Relaxed surfaces of MgCa4PdSi2 (I4/mcm)

Miller indices refer to the conventional cell with roughly a = 11.4 Å, c = 5.6 Å. A slab's termination, or an adsorbate's site, needn't be the most stable one. Unless it was free, the lattice is the bulk crystal's, which may come from another functional.

A (211) slab (24 Ca, 6 Mg, 6 Pd and 12 Si atoms), relaxed in PBEsol:
48
Lattice="8.5477 0 0 -2.7721 11.3387 0 0 0 25.9778" pbc="T T F"
Ca 5.825 4.173 7.654
Ca 0.301 9.547 7.758
Ca 4.886 7.694 8.023
Pd -0.902 6.705 8.225
Mg 5.243 0.728 8.396
Ca 1.168 3.942 8.491
Si 2.577 1.204 8.58
Ca 5.691 11.2 9.003
Si 2.969 9.627 9.133
Si 3.749 5.397 9.418
Si 7.027 2.483 9.684
Pd -1.508 8.662 10.028
Mg 4.253 2.757 10.175
Ca 1.357 7.142 10.196
Ca 6.645 5.537 10.565
Ca 0.443 10.727 10.938
Ca 1.031 2.134 11.434
Ca 4.344 8.116 11.38
Ca 6.281 0.216 11.695
Pd -2.33 10.42 12.026
Mg 3.352 4.699 12.067
Si 0.565 5.135 12.413
Si 3.8 2.052 12.815
Ca -0.766 7.933 12.934
Ca 6.542 3.406 13.044
Si 1.975 9.287 13.163
Si 5.211 6.204 13.564
Mg 2.423 6.639 13.911
Pd 8.105 0.919 13.952
Ca -0.505 11.123 14.283
Ca 4.745 9.205 14.544
Ca 1.432 3.223 14.597
Ca 5.333 0.611 15.039
Ca -0.87 5.801 15.412
Ca 4.418 4.197 15.782
Mg 1.523 8.582 15.803
Pd 7.283 2.677 15.95
Si -1.251 8.856 16.294
Si 2.026 5.941 16.56
Si 2.807 1.712 16.845
Ca 0.084 0.139 16.975
Si 3.198 10.135 17.398
Ca 4.608 7.397 17.486
Mg 0.533 10.611 17.582
Pd 6.678 4.634 17.752
Ca 0.89 3.645 17.955
Ca 5.474 1.792 18.22
Ca -0.049 7.165 18.324

A (411) slab (40 Ca, 10 Mg, 10 Pd and 20 Si atoms), relaxed in PBEsol:
80
Lattice="11.6727 0 0 1.5227 12.6335 0 0 0 26.3901" pbc="T T F"
Ca 1.415 3.896 7.649
Ca 3.412 8.865 7.558
Mg 8.54 0.818 7.768
Pd 8.401 7.33 7.773
Si 12.434 10.085 7.944
Ca 5.749 5.971 7.976
Ca 6.281 11.863 8.031
Ca 2.538 12.494 8.039
Si 10.688 2.09 8.285
Ca 9.116 4.554 8.298
Si 3.31 1.841 8.425
Ca 9.445 9.944 8.433
Ca 11.515 7.22 8.743
Pd 6.373 8.897 8.703
Mg 5.935 2.317 8.919
Si 2.807 6.287 8.864
Si 7.004 0.035 9.874
Pd 4.426 10.462 9.902
Mg 3.879 3.988 10.1
Ca 11.581 11.946 10.125
Si 6.584 4.541 10.449
Ca 8.431 7.13 10.522
Ca 0.793 2.327 10.606
Ca 1.796 9.102 10.556
Ca 8.921 2.475 10.814
Si 10.788 5.031 10.843
Ca 4.822 7.523 10.787
Ca 3.68 0.464 11.018
Si 10.38 9.368 11.346
Ca 7.235 10.208 11.261
Pd 2.555 11.916 11.325
Mg 1.813 5.567 11.363
Ca 5.913 2.317 12.506
Pd 10.683 0.778 12.619
Mg 11.45 7.095 12.593
Si 2.809 3.296 12.659
Ca 9.448 12.001 12.884
Ca 8.365 5.133 12.996
Ca 4.314 10.157 13.044
Si 2.476 7.691 13.14
Ca 4.821 5.467 13.346
Si 6.66 7.933 13.25
Ca 12.443 10.49 13.394
Ca 11.36 3.622 13.506
Si 6.327 12.328 13.731
Pd 8.602 2.212 13.771
Mg 9.358 8.529 13.797
Ca 1.7 0.673 13.884
Si 10.428 6.256 15.044
Mg 7.322 10.057 15.028
Pd 6.581 3.707 15.065
Ca 1.9 5.416 15.129
Ca 3.932 2.526 15.372
Si 10.02 10.593 15.547
Ca 10.364 0.515 15.576
Ca 4.313 8.101 15.603
Ca 6.82 0.663 15.784
Ca 7.339 6.522 15.834
Ca 12.377 8.493 15.868
Si 2.552 11.083 15.941
Ca 9.227 3.677 16.265
Mg 5.256 11.636 16.29
Si 0.608 2.955 16.516
Pd 4.709 5.161 16.488
Mg 1.677 0.673 17.472
Si 6.328 9.337 17.526
Ca 9.293 8.404 17.647
Pd 2.763 6.726 17.687
Si 4.303 1.149 17.965
Ca 11.363 5.679 17.957
Si 8.597 0.9 18.105
Ca 11.692 11.07 18.092
Ca 6.597 3.129 18.351
Ca 2.854 3.761 18.359
Si 8.374 5.538 18.446
Ca 3.387 9.653 18.414
Mg 10.746 2.173 18.622
Pd 12.407 8.293 18.617
Ca 7.721 11.728 18.741
Ca 5.723 6.758 18.832

A (321) slab (32 Ca, 8 Mg, 8 Pd and 16 Si atoms), relaxed in PBEsol with the first 32 atoms held:
64
Lattice="8.5477 0 0 3.9275 15.5332 0 0 0 24.7109" pbc="T T F"
Mg 3.35 4.365 10.286
Si 10.511 9.036 10.269
Pd 5.314 12.132 10.286
Ca 1.023 1.572 10.457
Ca 7.723 7.767 10.487
Ca 7.155 14.514 10.467
Si 9.129 4.813 10.559
Ca 8.079 11.12 10.939
Ca 10.171 15.411 11.013
Si 5.194 6.185 11.393
Ca 6.6 3.231 11.466
Ca 4.752 9.426 11.496
Ca 11.096 12.017 11.485
Si 3.812 1.962 11.683
Mg 2.426 6.633 11.666
Pd 4.389 14.399 11.666
Pd 8.086 1.134 13.045
Mg 10.049 8.9 13.045
Si 8.663 13.571 13.027
Ca 1.38 3.516 13.226
Ca 7.723 6.107 13.215
Ca 5.875 12.302 13.245
Si 7.281 9.348 13.317
Ca 2.304 0.122 13.698
Ca 4.396 4.413 13.772
Ca 5.32 1.019 14.244
Ca 4.752 7.766 14.224
Si 3.346 10.72 14.152
Ca 11.452 13.961 14.254
Pd 7.162 3.401 14.424
Si 1.964 6.497 14.442
Mg 9.125 11.168 14.424
Ca 1.316 2.623 7.202
Si 3.609 4.573 7.639
Pd 7.193 7.616 7.729
Ca 6.924 12.717 7.652
Mg 9.23 15.172 7.694
Si 2.61 0.11 7.855
Ca 8.911 9.848 7.854
Ca 9.828 6.31 8.194
Ca 6.561 4.648 8.377
Ca 3.552 10.876 8.404
Ca 3.857 14.483 8.528
Si 7.066 1.622 8.648
Ca 4.489 7.313 8.728
Si 9.736 12.748 8.721
Mg 4.31 2.105 8.807
Pd 6.239 9.949 8.881
Pd 6.236 5.584 15.83
Mg 8.165 13.428 15.904
Si 2.739 2.785 15.99
Ca 7.986 8.22 15.983
Si 5.409 13.911 16.063
Ca 8.618 1.051 16.183
Ca 8.923 4.657 16.306
Ca 5.914 10.885 16.334
Ca 2.647 9.223 16.517
Ca 3.565 5.685 16.857
Si 9.866 15.423 16.855
Mg 3.245 0.361 17.016
Pd 5.283 7.917 16.982
Ca 5.551 2.816 17.058
Si 8.866 10.96 17.072
Ca 11.159 12.91 17.509

A (101) slab (24 Ca, 6 Mg, 6 Pd and 12 Si atoms), relaxed in PBEsol with the first 21 atoms held:
48
Lattice="8.5477 0 0 0.924 8.4976 0 0 0 29.8089" pbc="T T F"
Ca 3.228 7.218 12.213
Si 7.043 3.998 12.553
Ca 1.023 2.206 12.89
Mg 4.274 3.834 13.051
Pd 9.01 8.083 13.051
Ca 6.244 6.89 13.211
Si 3.812 1.1 13.548
Ca 1.023 5.24 13.888
Ca 6.6 1.6 14.735
Si 3.812 5.74 15.074
Ca 2.304 8.447 15.412
Mg 3.35 3.005 15.572
Pd 8.086 7.254 15.572
Ca 6.6 4.634 15.732
Si 0.581 2.842 16.07
Ca 5.32 8.119 16.409
Ca 1.38 5.56 17.256
Si 5.194 2.34 17.596
Ca 7.723 0.548 17.933
Mg 2.426 2.176 18.093
Pd 7.162 6.425 18.093
Ca 2.729 3.63 7.666
Si 9.083 5.736 7.841
Mg 6.482 5.346 8.002
Ca 6.887 0.086 8.075
Pd 1.178 1.176 8.216
Si 5.506 2.836 8.591
Ca 2.966 7.004 8.768
Ca 8.387 3.229 9.57
Si 5.659 7.37 10.06
Ca 3.211 1.59 10.247
Mg 5.137 4.708 10.493
Pd 0.386 0.394 10.613
Ca 8.458 6.289 10.72
Si 2.4 4.503 11.061
Ca 6.197 1.328 11.369
Ca 4.401 5.211 18.233
Si 2.912 7.924 18.743
Ca 7.705 3.59 18.869
Ca 5.75 8.424 19.703
Si 1.959 4.096 20.261
Pd 6.268 5.525 20.54
Ca 8.92 6.881 20.5
Mg 1.323 1.286 20.697
Ca 4.769 3.016 20.818
Si 7.217 1.273 20.921
Ca 3.659 6.295 21.467
Ca 8.127 3.71 22.181
